Relaxed surfaces of Sb2Ge3Se6 (C2/m)

Miller indices refer to the conventional cell with roughly a = 14.4 Å, b = 3.9 Å, c = 21.4 Å, beta = 109.7°. A slab's termination, or an adsorbate's site, needn't be the most stable one. Unless it was free, the lattice is the bulk crystal's, which may come from another functional.

A (001) slab (6 Ge, 4 Sb and 12 Se atoms), relaxed in r2SCAN+D4 with the first 14 atoms held:
22
Lattice="3.9303 0 0 1.9651 7.1865 0 0 0 35.0041" pbc="T T F"
Ge 3.93 2.273 11.888
Ge 3.93 5.871 12.239
Se 1.965 0.352 14.088
Se 1.965 4.334 14.255
Ge 1.965 6.509 15.526
Sb 3.93 3.014 15.773
Se 1.965 1.726 17.537
Se 3.93 4.963 17.468
Sb 1.965 3.675 19.231
Ge 3.93 0.18 19.478
Se 3.93 2.354 20.749
Se 3.93 6.337 20.916
Ge 1.965 0.817 22.765
Ge 1.965 4.416 23.116
Se 3.93 2.405 7.156
Sb 1.965 1.267 8.452
Se 1.965 3.075 10.368
Se 1.965 7.06 10.972
Se 1.965 6.815 24.032
Se 3.93 3.614 24.636
Sb 3.93 5.422 26.552
Se 1.965 4.284 27.849

A (100) slab (12 Ge, 8 Sb and 24 Se atoms), relaxed in r2SCAN+D4 with the first 22 atoms held:
44
Lattice="3.9303 0 0 0 21.6569 0 0 0 29.1806" pbc="T T F"
Se 0 0.311 11.4
Ge 0 9.511 11.782
Sb 1.965 2.191 12.12
Se 1.965 11.11 12.419
Se 0 4.289 12.724
Sb 0 13.565 12.67
Se 1.965 15.341 12.878
Ge 1.965 6.643 13.509
Se 0 18.751 13.89
Se 0 8.347 13.982
Ge 1.965 20.453 14.149
Ge 1.965 11.073 15.031
Se 0 1.522 15.198
Se 0 12.775 15.291
Ge 1.965 3.226 15.671
Se 1.965 16.185 16.302
Se 0 5.58 16.457
Sb 0 17.961 16.51
Se 1.965 20.416 16.762
Sb 1.965 7.678 17.061
Ge 0 0.358 17.399
Se 0 9.558 17.78
Se 1.965 16.384 7.17
Ge 0 18.066 7.523
Se 1.965 20.659 8.455
Ge 0 0.68 8.908
Se 0 13.701 9.423
Se 1.965 3.123 9.714
Sb 1.965 15.46 9.698
Se 0 17.93 10.097
Sb 0 5.193 10.322
Ge 1.965 19.545 10.682
Se 1.965 7.09 11.033
Se 1.965 2.779 18.147
Ge 1.965 11.981 18.498
Sb 0 4.676 18.858
Se 0 13.596 19.084
Se 1.965 6.746 19.467
Sb 1.965 16.066 19.483
Se 0 17.825 19.757
Ge 0 9.189 20.272
Se 1.965 10.867 20.726
Ge 0 13.46 21.658
Se 1.965 15.142 22.011

A (31-4) slab (24 Ge, 16 Sb and 48 Se atoms), relaxed in r2SCAN+D4 with the first 29 atoms held:
88
Lattice="9.2952 0 0 2.871 21.6581 0 0 0 26.433" pbc="T T F"
Se 8.347 12.956 11.133
Se 3.144 12.876 12.03
Ge 7.916 8.376 12.432
Sb 10.57 14.722 12.429
Se 8.489 17.094 12.451
Ge 3.395 4.558 12.586
Se 3.922 20.651 12.573
Sb 8.079 0.652 12.692
Se 5.836 2.55 12.746
Se 6.03 10.135 12.848
Ge 6.356 18.571 12.754
Se 1.353 6.206 12.905
Se 7.645 20.67 13.112
Se 2.968 16.742 13.17
Se 9.586 2.668 13.271
Sb 7.343 4.566 13.325
Ge 2.641 8.306 13.263
Ge 2.732 0.66 13.432
Se 5.076 6.226 13.444
Se 9.804 9.782 13.566
Sb 7.723 12.154 13.588
Ge 10.377 18.5 13.585
Se 5.854 14 13.987
Se 9.946 13.92 14.884
Ge 5.423 9.42 15.286
Sb 8.077 15.766 15.283
Se 5.997 18.138 15.305
Se 7.853 0.036 15.427
Ge 0.902 5.602 15.439
Sb 3.127 10.877 7.289
Se 2.365 8.437 7.532
Se 10.376 12.168 8.251
Se 4.985 11.449 9.058
Ge 1.365 7.482 9.578
Sb 3.813 13.753 9.622
Se 11.064 16.094 9.643
Se 6.624 19.493 9.722
Se 8.419 1.399 10.008
Ge 9.154 17.615 9.954
Sb 4.514 20.912 9.985
Se 8.575 9.045 10.069
Ge 5.979 3.265 10.215
Se 3.976 5.068 10.172
Se 5.479 15.561 10.448
Se 10.325 19.7 10.49
Sb 10.206 11.17 10.637
Ge 8.298 21.116 10.613
Se 2.913 1.475 10.703
Sb 0.804 3.187 10.718
Ge 3.704 17.296 10.719
Se 7.683 5.073 10.787
Se 3.151 8.712 10.912
Ge 5.202 7.11 10.954
Ge 3.831 19.412 15.548
Se 8.166 7.28 15.74
Se 3.302 3.61 15.807
Se 3.624 11.186 15.772
Sb 5.446 1.451 15.897
Ge 9.45 9.416 16.106
Se 9.719 17.802 16.056
Se 5.092 21.55 16.226
Ge 7.834 19.484 16.342
Se 7.016 3.497 16.45
Se 7.316 10.862 16.431
Ge 0.265 1.589 16.542
Se 2.562 7.288 16.451
Sb 5.362 13.255 16.518
Sb 4.831 5.648 16.675
Se 3.946 15.486 17.028
Se 7.674 14.82 17.836
Ge 10.533 20.606 17.942
Se 3.225 19.03 18.07
Ge 7.497 6.881 18.182
Ge 3.46 10.301 18.151
Sb 2.63 3.087 18.317
Se 5.145 1.006 18.435
Se 5.38 8.336 18.518
Se 6.831 18.655 18.582
Se 9.886 4.726 18.662
Ge 5.116 20.536 18.688
Sb 5.675 16.149 18.788
Se 8.857 0.949 18.889
Ge 6.902 2.757 18.926
Ge 6.721 10.451 18.942
Sb 1.893 6.948 19.023
Se 4.398 4.797 19.154
Se 9.087 8.418 19.266
Se 4.795 11.99 19.298

A (31-4) slab (36 Ge, 24 Sb and 72 Se atoms), relaxed in r2SCAN+D4 with the first 29 atoms held:
132
Lattice="9.2952 0 0 2.871 21.6581 0 0 0 32.1406" pbc="T T F"
Se 5.854 14 13.987
Se 9.946 13.92 14.884
Ge 5.423 9.42 15.286
Sb 8.077 15.766 15.283
Se 5.997 18.138 15.305
Se 7.853 0.036 15.427
Ge 0.902 5.602 15.439
Sb 5.586 1.696 15.546
Se 3.344 3.593 15.6
Ge 3.864 19.614 15.608
Se 3.537 11.178 15.701
Se 8.155 7.25 15.759
Se 2.281 0.056 15.966
Se 9.77 17.785 16.024
Se 7.093 3.712 16.125
Ge 9.444 9.349 16.117
Sb 4.851 5.61 16.179
Ge 0.239 1.704 16.286
Se 2.583 7.269 16.298
Se 7.311 10.826 16.42
Sb 5.23 13.198 16.442
Ge 7.884 19.544 16.439
Se 3.361 15.044 16.841
Se 7.453 14.964 17.738
Ge 2.93 10.463 18.139
Sb 5.584 16.81 18.137
Se 3.504 19.181 18.158
Se 5.36 1.08 18.281
Ge 7.705 6.645 18.293
Sb 3.098 10.882 7.356
Se 2.364 8.446 7.638
Se 10.341 12.205 8.283
Se 4.955 11.439 9.133
Sb 3.827 13.777 9.618
Ge 1.306 7.532 9.687
Se 11.12 16.168 9.718
Se 8.394 1.422 9.821
Se 6.615 19.466 9.76
Sb 4.489 20.939 9.933
Ge 9.136 17.651 10.003
Ge 5.864 3.426 10.06
Se 3.864 5.19 10.119
Se 8.508 9.09 10.112
Se 2.899 1.529 10.265
Se 10.288 19.776 10.42
Sb 0.829 3.175 10.52
Se 7.608 5.2 10.473
Se 5.504 15.532 10.546
Ge 8.233 21.163 10.61
Sb 10.103 11.237 10.666
Ge 5.064 7.258 10.863
Ge 3.776 17.306 10.872
Se 3.049 8.804 11.039
Se 8.181 12.963 11.121
Se 3.037 12.963 11.998
Sb 10.574 14.858 12.33
Sb 8.093 0.576 12.395
Ge 7.925 8.411 12.483
Se 8.487 17.145 12.486
Se 3.948 20.65 12.534
Se 5.841 2.707 12.599
Ge 3.361 4.598 12.561
Ge 6.389 18.579 12.636
Se 6.035 10.114 12.913
Sb 7.437 4.765 13.012
Se 1.33 6.226 12.987
Se 9.602 2.712 13.087
Se 7.651 20.698 13.153
Se 2.927 16.723 13.326
Ge 2.818 0.668 13.412
Se 5.066 6.317 13.393
Ge 2.6 8.36 13.433
Se 9.786 9.816 13.639
Sb 7.783 12.249 13.617
Ge 10.389 18.521 13.606
Sb 3.008 2.842 18.269
Ge 10.629 20.682 18.268
Se 10.396 12.248 18.506
Se 0.844 4.609 18.591
Se 9.049 1.152 18.738
Se 5.674 8.253 18.691
Ge 7.035 2.884 18.776
Sb 2.253 6.743 18.934
Ge 6.941 10.416 18.945
Se 7.264 18.84 18.882
Se 4.594 4.75 18.955
Ge 5.393 20.601 19.226
Se 9.333 8.239 19.316
Se 4.828 11.82 19.293
Sb 2.78 14.229 19.278
Se 10.277 16.087 19.638
Se 5.021 16.072 20.648
Se 10.252 20.194 20.763
Ge 9.823 11.535 20.935
Sb 3.044 17.773 20.924
Ge 8.113 21.554 21.116
Se 2.797 2.025 21.205
Ge 5.077 7.684 21.188
Se 3.078 9.39 21.424
Se 7.954 13.255 21.368
Sb 9.755 3.535 21.501
Se 7.524 5.665 21.495
Se 4.718 19.928 21.622
Se 6.512 2.001 21.802
Ge 4.438 11.45 21.908
Ge 12.068 21.551 21.855
Ge 4.519 3.653 22.15
Se 1.978 5.604 22.129
Se 6.804 9.348 22.116
Se 2.351 12.994 22.132
Sb 9.129 7.627 22.247
Sb 9.632 15.325 22.232
Se 8.233 17.584 22.625
Se 2.649 16.886 23.471
Se 7.527 21.116 23.637
Ge 2.625 1.021 23.661
Ge 7.716 12.42 23.759
Ge 2.407 8.996 23.877
Sb 6.933 5.156 24.037
Se 9.413 3.098 24.086
Se 11.123 20.727 24.1
Ge 6.517 0.997 24.238
Se 9.606 10.537 24.18
Se 4.84 6.818 24.327
Sb 9.949 18.291 24.389
Se 3.862 3.032 24.544
Ge 1.854 4.814 24.619
Ge 1.698 12.588 24.642
Sb 6.181 8.997 24.683
Se 8.639 6.883 24.849
Se 4.056 10.523 24.879
Se 9.041 14.175 24.885

A (11-1) slab (18 Ge, 12 Sb and 36 Se atoms), relaxed in r2SCAN+D4 with the first 24 atoms held:
66
Lattice="7.4503 0 0 -0.7583 20.4227 0 0 0 25.2247" pbc="T T F"
Ge 6.405 5.946 10.533
Ge 3.59 15.835 10.916
Se 7.282 0.76 11.24
Se 2.963 11.123 11.168
Se 5.198 17.716 11.188
Ge 2.426 6.381 11.447
Sb 1.712 2.494 11.6
Sb 5.737 12.4 11.814
Se 4.781 7.366 12.005
Se 0.399 14.087 12.243
Se 1.589 17.976 12.219
Ge 5.272 2.827 12.548
Ge 3.687 19.294 12.677
Se -0.081 4.145 13.005
Se 1.109 8.034 12.982
Se 4.178 14.755 13.22
Sb 3.222 9.722 13.41
Sb -0.203 19.627 13.624
Ge 6.533 15.74 13.778
Se 2.436 0.938 13.985
Se 3.761 4.405 14.037
Se 5.995 10.998 14.057
Ge 5.369 6.286 14.309
Ge 2.553 16.175 14.692
Se 1.119 0.273 7.372
Ge 4.613 15.765 7.368
Se 6.394 17.427 7.428
Se 5.042 11.175 7.685
Sb 2.86 2.062 8.101
Se 2.954 17.848 8.086
Sb 0.13 11.137 8.244
Ge 3.872 5.8 8.274
Se 5.994 7.052 8.362
Se 1.032 13.527 8.47
Ge 6.668 1.224 8.781
Ge 5.067 18.849 8.901
Se 1 3.524 9.169
Se 2.307 7.516 9.23
Se 5.14 14.492 9.487
Sb 4.582 9.445 9.647
Sb 1.088 18.942 9.642
Ge 0.101 15.275 9.976
Se 3.505 0.553 10.195
Se 4.731 4.008 10.236
Se -0.363 10.327 10.705
Se 1.872 11.794 14.52
Se 6.212 1.145 15.03
Se 4.228 18.113 14.989
Ge 1.408 6.846 15.249
Sb 0.42 3.18 15.583
Sb 4.377 12.676 15.577
Se 3.819 7.629 15.738
Se 6.652 14.606 15.995
Se 0.509 18.598 16.055
Ge 3.892 3.272 16.324
Ge 3.049 0.474 16.444
Se 0.477 8.594 16.755
Se 2.965 15.069 16.863
Sb 1.379 10.984 16.98
Ge 5.087 16.321 16.95
Se 6.005 4.273 17.138
Sb 6.099 20.059 17.124
Se 3.917 10.947 17.54
Se 2.564 4.694 17.797
Se 1.148 1.426 17.853
Ge 4.346 6.357 17.857

A (11-3) slab (18 Ge, 12 Sb and 36 Se atoms), relaxed in r2SCAN+D4 with the first 22 atoms held:
66
Lattice="7.4503 0 0 -2.8317 22.4127 0 0 0 24.1398" pbc="T T F"
Se 3.472 2.934 10.64
Sb 3.222 12.602 10.581
Se 1.109 10.87 10.746
Se -1.455 14.022 10.759
Sb 1.592 1.18 10.885
Sb 1.712 5.188 11.312
Se 1.927 14.759 11.438
Se -0.637 17.911 11.451
Se -0.169 3.434 11.557
Sb 4.7 16.178 11.616
Ge 5.272 5.821 12.092
Se -0.081 7.215 12.078
Se 3.141 18.87 12.146
Ge -1.954 19.985 12.34
Ge 5.369 9.67 12.584
Se 5.956 0.153 12.676
Se 3.761 7.808 12.962
Ge 1.517 20.703 13.053
Ge 1.389 10.388 13.298
Ge 4.445 2.14 13.546
Se 3.744 11.503 13.491
Se 2.348 0.745 13.559
Sb 3.825 11.736 6.551
Se 4.551 1.079 7.114
Se 2.755 9.57 7.345
Se -1.157 12.059 7.466
Sb 3.099 3.075 7.955
Se 2.772 13.557 8.105
Se 0.383 16.464 8.111
Sb -0.949 20.63 8.115
Se 0.913 1.712 8.156
Sb -1.759 14.495 8.193
Se 4.169 17.194 8.707
Se 1.093 5.485 8.765
Se 3.996 20.83 8.838
Ge 6.698 3.84 9.044
Ge -1.027 18.059 9.046
Ge 5.328 0.613 9.354
Ge 6.448 7.898 9.541
Ge 2.583 18.851 9.525
Se 4.844 6.068 9.601
Ge 2.531 8.907 9.745
Se 4.862 9.834 10.146
Se 0.505 21.468 10.134
Sb 2.229 14.133 14.093
Se 0.131 12.416 14.216
Se 4.915 15.755 14.223
Se 2.419 4.496 14.311
Se 0.978 16.38 14.723
Sb 3.201 17.649 14.755
Se -1.826 19.855 14.751
Sb 0.352 3.018 14.902
Sb 0.292 7.114 14.893
Ge 4.141 21.913 15.035
Se 6.133 5.156 15.191
Ge 4.01 7.628 15.516
Se 1.982 20.616 15.578
Se 6.143 8.941 15.693
Ge 3.041 0.004 15.986
Se 4.755 1.861 16.098
Ge 4.138 11.347 16.095
Se 2.434 9.524 16.4
Ge 0.807 11.65 16.614
Ge 3.257 3.909 16.697
Se 2.69 13.219 16.908
Se 1.186 2.647 17.284

A (101) slab (18 Ge, 12 Sb and 36 Se atoms), relaxed in r2SCAN+D4 with the first 40 atoms held:
66
Lattice="3.9303 0 0 0 29.8217 0 0 0 31.6566" pbc="T T F"
Se 0 22.514 11.4
Ge 0 6.289 11.64
Se 1.965 3.835 12.006
Se 1.965 19.015 12.042
Sb 0 1.69 12.417
Se 1.965 29.511 12.626
Sb 0 17.337 12.66
Ge 0 27.012 13.052
Se 1.965 25.299 13.207
Se 1.965 15.034 13.548
Ge 0 13.32 13.703
Se 1.965 10.822 14.129
Sb 0 22.995 14.095
Sb 0 8.82 14.338
Se 1.965 6.676 14.749
Se 1.965 21.317 14.713
Ge 0 4.221 15.115
Se 0 17.819 15.355
Se 1.965 2.488 15.464
Ge 0 29.403 15.763
Ge 1.965 16.184 15.894
Se 0 13.278 16.192
Se 1.965 27.769 16.302
Ge 1.965 11.545 16.542
Se 0 9.09 16.907
Se 0 24.271 16.943
Sb 1.965 6.946 17.318
Se 0 4.944 17.528
Sb 1.965 22.592 17.562
Ge 1.965 2.446 17.953
Se 0 0.732 18.109
Se 0 20.289 18.449
Ge 1.965 18.576 18.605
Se 0 16.077 19.031
Sb 1.965 28.251 18.996
Sb 1.965 14.076 19.24
Se 0 26.573 19.615
Se 0 11.931 19.651
Ge 1.965 9.477 20.016
Se 1.965 23.074 20.257
Sb 1.965 13.009 8.332
Se 0 14.717 8.607
Se 0 9.943 8.67
Ge 1.965 8.21 8.803
Se 0 5.586 9.239
Sb 1.965 3.569 9.451
Se 0 1.453 9.846
Ge 1.965 28.722 10.225
Se 0 27.024 10.567
Se 1.965 12.334 10.844
Ge 1.965 24.149 10.882
Ge 0 10.629 11.078
Se 1.965 8.044 11.299
Se 0 7.722 20.357
Ge 1.965 5.137 20.579
Se 0 3.432 20.813
Ge 0 21.439 20.775
Se 1.965 18.564 21.09
Ge 0 16.866 21.432
Se 1.965 14.313 21.81
Sb 0 12.197 22.206
Se 1.965 10.18 22.417
Ge 0 7.556 22.854
Se 1.965 1.049 23.05
Se 1.965 5.823 22.987
Sb 0 2.757 23.325

A (31-3) slab (24 Ge, 16 Sb and 48 Se atoms), relaxed in r2SCAN+D4 with the first 36 atoms held:
88
Lattice="9.2952 0 0 -3.9315 20.8111 0 0 0 27.385" pbc="T T F"
Se 5.461 14.941 11.335
Sb 4.147 20.522 11.626
Se -0.948 12.113 11.769
Se 0.843 18.84 11.817
Se 5.836 1.583 11.939
Ge 3.574 16.626 11.988
Ge 3.395 3.595 12.056
Ge -1.379 7.398 12.427
Ge -1.2 20.429 12.359
Se 0.29 1.629 12.476
Se 1.353 5.183 12.598
Se 3.144 11.91 12.646
Sb 7.343 3.501 12.789
Se 5.076 5.129 13.135
Se 6.03 9.083 13.08
Ge 2.641 7.214 13.241
Sb 1.275 13.685 13.295
Se -0.806 16.031 13.641
Se 0.508 8.635 13.744
Sb -1.572 10.981 14.09
Ge -2.939 17.452 14.144
Se 2.968 15.583 14.305
Se 3.922 19.537 14.25
Sb 5.586 0.354 14.596
Se 5.854 12.755 14.739
Se -1.65 19.483 14.787
Se 3.344 2.226 14.909
Ge 0.902 4.237 15.026
Ge 1.082 17.268 14.958
Ge 0.239 0.26 15.329
Se 7.093 2.271 15.446
Ge 5.423 8.04 15.397
Se 8.155 5.826 15.568
Se 0.651 12.553 15.616
Sb 4.851 4.143 15.759
Se 3.537 9.725 16.05
Se 2.213 8.18 7.51
Sb 3.086 10.577 7.549
Se 4.217 14.626 7.72
Ge 2.262 16.114 8.23
Se -0.186 18.145 8.261
Sb -2.308 19.598 8.733
Se 1.21 11.858 8.881
Se 8.402 0.825 9.031
Se 3.583 18.117 8.983
Ge 5.552 16.149 9.095
Se 2.906 0.926 9.412
Ge 1.287 6.927 9.446
Se 4.926 10.85 9.377
Ge 1.471 19.56 9.413
Ge 5.99 2.71 9.488
Se 3.955 4.448 9.695
Sb 0.791 2.503 9.947
Se -0.723 8.434 10.167
Sb 3.675 13.013 10.212
Se 7.657 4.381 10.272
Ge 5.148 6.38 10.688
Se 1.687 15.363 10.689
Se 3.121 7.926 10.916
Sb 0.941 10.416 11.12
Ge -0.429 16.772 11.127
Se -2.875 18.864 11.255
Se 2.577 5.802 16.13
Ge 0.132 7.894 16.258
Sb -1.239 14.25 16.265
Se 5.876 16.74 16.469
Se 7.311 9.303 16.696
Ge 3.85 18.286 16.697
Se 1.341 20.285 17.113
Sb 5.323 11.653 17.173
Se 0.425 16.232 17.218
Sb 2.843 1.352 17.438
Se 5.043 20.218 17.69
Ge 6.939 1.145 17.897
Ge -1.585 17.739 17.939
Se 0.728 2.928 17.973
Ge 7.527 5.106 17.972
Se 4.071 13.816 18.008
Ge 3.445 8.517 18.29
Se 4.527 3.03 18.354
Se 5.415 6.549 18.402
Se -1.508 12.808 18.504
Sb 2.011 5.068 18.652
Se -0.112 6.521 19.124
Ge 6.735 8.552 19.155
Se 4.781 10.04 19.665
Sb 5.912 14.088 19.836
Se -2.511 16.486 19.875

A (201) slab (12 Ge, 8 Sb and 24 Se atoms), relaxed in r2SCAN+D4 with the first 22 atoms held:
44
Lattice="3.9303 0 0 1.9651 25.0506 0 0 0 23.4921" pbc="T T F"
Se 1.965 23.884 9.666
Ge 1.965 0.544 9.848
Se 3.93 3.077 9.92
Sb 1.965 5.081 10.106
Se 3.93 7.265 10.123
Sb 3.93 21.451 10.085
Ge 1.965 9.743 10.245
Se 3.93 11.512 10.241
Se 3.93 16.128 10.308
Se 1.965 19.685 10.364
Ge 1.965 14.42 10.517
Ge 1.965 2.359 12.975
Se 3.93 22.144 13.128
Se 3.93 0.65 13.184
Ge 1.965 7.035 13.247
Se 3.93 5.267 13.251
Se 3.93 9.514 13.369
Sb 1.965 11.697 13.386
Sb 1.965 20.378 13.407
Se 3.93 13.701 13.572
Ge 1.965 16.235 13.644
Se 3.93 17.946 13.826
Ge 1.965 23.234 7.165
Se 1.965 18.044 7.304
Se 1.965 1.037 7.414
Ge 3.93 2.773 7.413
Se 3.93 21.531 7.361
Se 1.965 5.335 7.54
Sb 3.93 7.491 7.566
Sb 3.93 16.356 7.616
Se 1.965 9.505 7.743
Ge 3.93 12.066 7.832
Se 1.965 13.758 8.036
Se 1.965 3.02 15.456
Ge 3.93 4.712 15.66
Se 1.965 7.274 15.749
Sb 3.93 0.422 15.877
Sb 3.93 9.287 15.926
Se 1.965 11.444 15.952
Ge 3.93 14.006 16.079
Se 1.965 15.742 16.078
Se 1.965 20.298 16.131
Se 3.93 23.786 16.188
Ge 3.93 18.595 16.328
